Relaxed crystal structures

Pd5CuZn3 (I4mm), relaxed in r2SCAN:
{"group": "I4mm", "cell": {"a": 2.957, "c": 28.527}, "sites": [["Cu", "2a", 0, 0, 0], ["Pd", "2a", 0, 0, 0.5543], ["Zn", "2a", 0, 0, 0.1075], ["Pd", "2a", 0, 0, 0.6633], ["Zn", "2a", 0, 0, 0.2203], ["Pd", "2a", 0, 0, 0.7724], ["Pd", "2a", 0, 0, 0.3389], ["Zn", "2a", 0, 0, 0.8917], ["Pd", "2a", 0, 0, 0.4463]]}

Mg3Pd5Cu (I4mm), relaxed in r2SCAN:
{"group": "I4mm", "cell": {"a": 3.064, "c": 28.635}, "sites": [["Cu", "2a", 0, 0, 0], ["Pd", "2a", 0, 0, 0.5507], ["Mg", "2a", 0, 0, 0.1062], ["Pd", "2a", 0, 0, 0.6638], ["Mg", "2a", 0, 0, 0.2227], ["Pd", "2a", 0, 0, 0.7764], ["Pd", "2a", 0, 0, 0.339], ["Mg", "2a", 0, 0, 0.8931], ["Pd", "2a", 0, 0, 0.4496]]}

Pd5CuBe3 (I4mm), relaxed in r2SCAN:
{"group": "I4mm", "cell": {"a": 2.784, "c": 27.856}, "sites": [["Cu", "2a", 0, 0, 0], ["Pd", "2a", 0, 0, 0.5625], ["Be", "2a", 0, 0, 0.1105], ["Pd", "2a", 0, 0, 0.6629], ["Be", "2a", 0, 0, 0.2164], ["Pd", "2a", 0, 0, 0.7637], ["Pd", "2a", 0, 0, 0.3381], ["Be", "2a", 0, 0, 0.8874], ["Pd", "2a", 0, 0, 0.4382]]}

Pd5CuCd3 (I4mm), relaxed in r2SCAN:
{"group": "I4mm", "cell": {"a": 3.041, "c": 30.83}, "sites": [["Cu", "2a", 0, 0, 0], ["Pd", "2a", 0, 0, 0.5474], ["Cd", "2a", 0, 0, 0.1054], ["Pd", "2a", 0, 0, 0.6644], ["Cd", "2a", 0, 0, 0.2238], ["Pd", "2a", 0, 0, 0.7807], ["Pd", "2a", 0, 0, 0.3377], ["Cd", "2a", 0, 0, 0.8945], ["Pd", "2a", 0, 0, 0.4527]]}

Pd5CuZn3 (P-31m), relaxed in r2SCAN:
{"group": "P-31m", "cell": {"a": 7.399, "c": 5.268}, "sites": [["Pd", "1a", 0, 0, 0], ["Cu", "2c", "1/3", "2/3", 0], ["Zn", "6k", 0.3262, 0, 0.3176], ["Pd", "1b", 0, 0, 0.5], ["Pd", "2d", "1/3", "2/3", 0.5], ["Pd", "6k", 0.3441, 0, 0.8205]]}

Ni5CuZn3 (I4mm), relaxed in r2SCAN:
{"group": "I4mm", "cell": {"a": 2.626, "c": 29.471}, "sites": [["Cu", "2a", 0, 0, 0], ["Ni", "2a", 0, 0, 0.5547], ["Zn", "2a", 0, 0, 0.1102], ["Ni", "2a", 0, 0, 0.6666], ["Zn", "2a", 0, 0, 0.223], ["Ni", "2a", 0, 0, 0.7794], ["Ni", "2a", 0, 0, 0.333], ["Zn", "2a", 0, 0, 0.8896], ["Ni", "2a", 0, 0, 0.4453]]}

Ni3CuAl5 (R3m), relaxed in r2SCAN:
{"group": "R3m", "cell": {"a": 4.045, "c": 24.782}, "sites": [["Al", "3a", 0, 0, 0.098], ["Cu", "3a", 0, 0, 0.2052], ["Al", "3a", 0, 0, 0.3062], ["Ni", "3a", 0, 0, 0.4036], ["Al", "3a", 0, 0, 0.5003], ["Ni", "3a", 0, 0, 0.5998], ["Al", "3a", 0, 0, 0.6981], ["Ni", "3a", 0, 0, 0.797], ["Al", "3a", 0, 0, 0.9056]]}

Pd5CuHg3 (I4mm), relaxed in r2SCAN:
{"group": "I4mm", "cell": {"a": 3.053, "c": 31.336}, "sites": [["Cu", "2a", 0, 0, 0], ["Pd", "2a", 0, 0, 0.5465], ["Hg", "2a", 0, 0, 0.1052], ["Pd", "2a", 0, 0, 0.6648], ["Hg", "2a", 0, 0, 0.2247], ["Pd", "2a", 0, 0, 0.7819], ["Pd", "2a", 0, 0, 0.3375], ["Hg", "2a", 0, 0, 0.8948], ["Pd", "2a", 0, 0, 0.4537]]}

Pd5CuHg3 (I4mm), relaxed in r2SCAN:
{"group": "I4mm", "cell": {"a": 3.203, "c": 28.631}, "sites": [["Pd", "2a", 0, 0, 0], ["Pd", "2a", 0, 0, 0.5534], ["Hg", "2a", 0, 0, 0.1097], ["Pd", "2a", 0, 0, 0.6699], ["Hg", "2a", 0, 0, 0.2305], ["Cu", "2a", 0, 0, 0.7841], ["Pd", "2a", 0, 0, 0.331], ["Hg", "2a", 0, 0, 0.8903], ["Pd", "2a", 0, 0, 0.4467]]}

Pd5CuHg3 (Cmmm), relaxed in r2SCAN:
{"group": "Cmmm", "cell": {"a": 4.353, "b": 13.029, "c": 10.33}, "sites": [["Pd", "2a", 0, 0, 0], ["Cu", "4i", 0, 0.3395, 0], ["Pd", "4l", 0, 0.5, 0.1507], ["Pd", "8n", 0, 0.173, 0.1434], ["Hg", "4k", 0, 0, 0.3177], ["Hg", "8n", 0, 0.3335, 0.3217], ["Pd", "2c", 0.5, 0, 0.5], ["Pd", "4j", 0, 0.1659, 0.5]]}

Pd5CuHg3 (P63/mcm), relaxed in r2SCAN:
{"group": "P6_3/mcm", "cell": {"a": 7.984, "c": 5.43}, "sites": [["Pd", "4d", "1/3", "2/3", 0], ["Pd", "6g", 0.2883, 0, 0.25], ["Cu", "2b", 0, 0, 0], ["Hg", "6g", 0.6309, 0, 0.25]]}

Pd5CuHg3 (P-31m), relaxed in r2SCAN:
{"group": "P-31m", "cell": {"a": 7.812, "c": 5.566}, "sites": [["Pd", "1a", 0, 0, 0], ["Cu", "2c", "1/3", "2/3", 0], ["Hg", "6k", 0.3271, 0, 0.3212], ["Pd", "1b", 0, 0, 0.5], ["Pd", "2d", "1/3", "2/3", 0.5], ["Pd", "6k", 0.3442, 0, 0.835]]}

Pd5CuHg3 (C2/m), relaxed in r2SCAN:
{"group": "C2/m", "cell": {"a": 8.431, "b": 12.63, "c": 5.614, "beta": 101.04}, "sites": [["Pd", "2a", 0, 0, 0], ["Cu", "4g", 0, 0.3329, 0], ["Hg", "4i", 0.3379, 0, 0.6764], ["Hg", "8j", 0.8421, 0.1653, 0.6839], ["Pd", "2c", 0, 0, 0.5], ["Pd", "4h", 0, 0.3329, 0.5], ["Pd", "4i", 0.3374, 0, 0.1625], ["Pd", "8j", 0.8253, 0.1692, 0.1674]]}
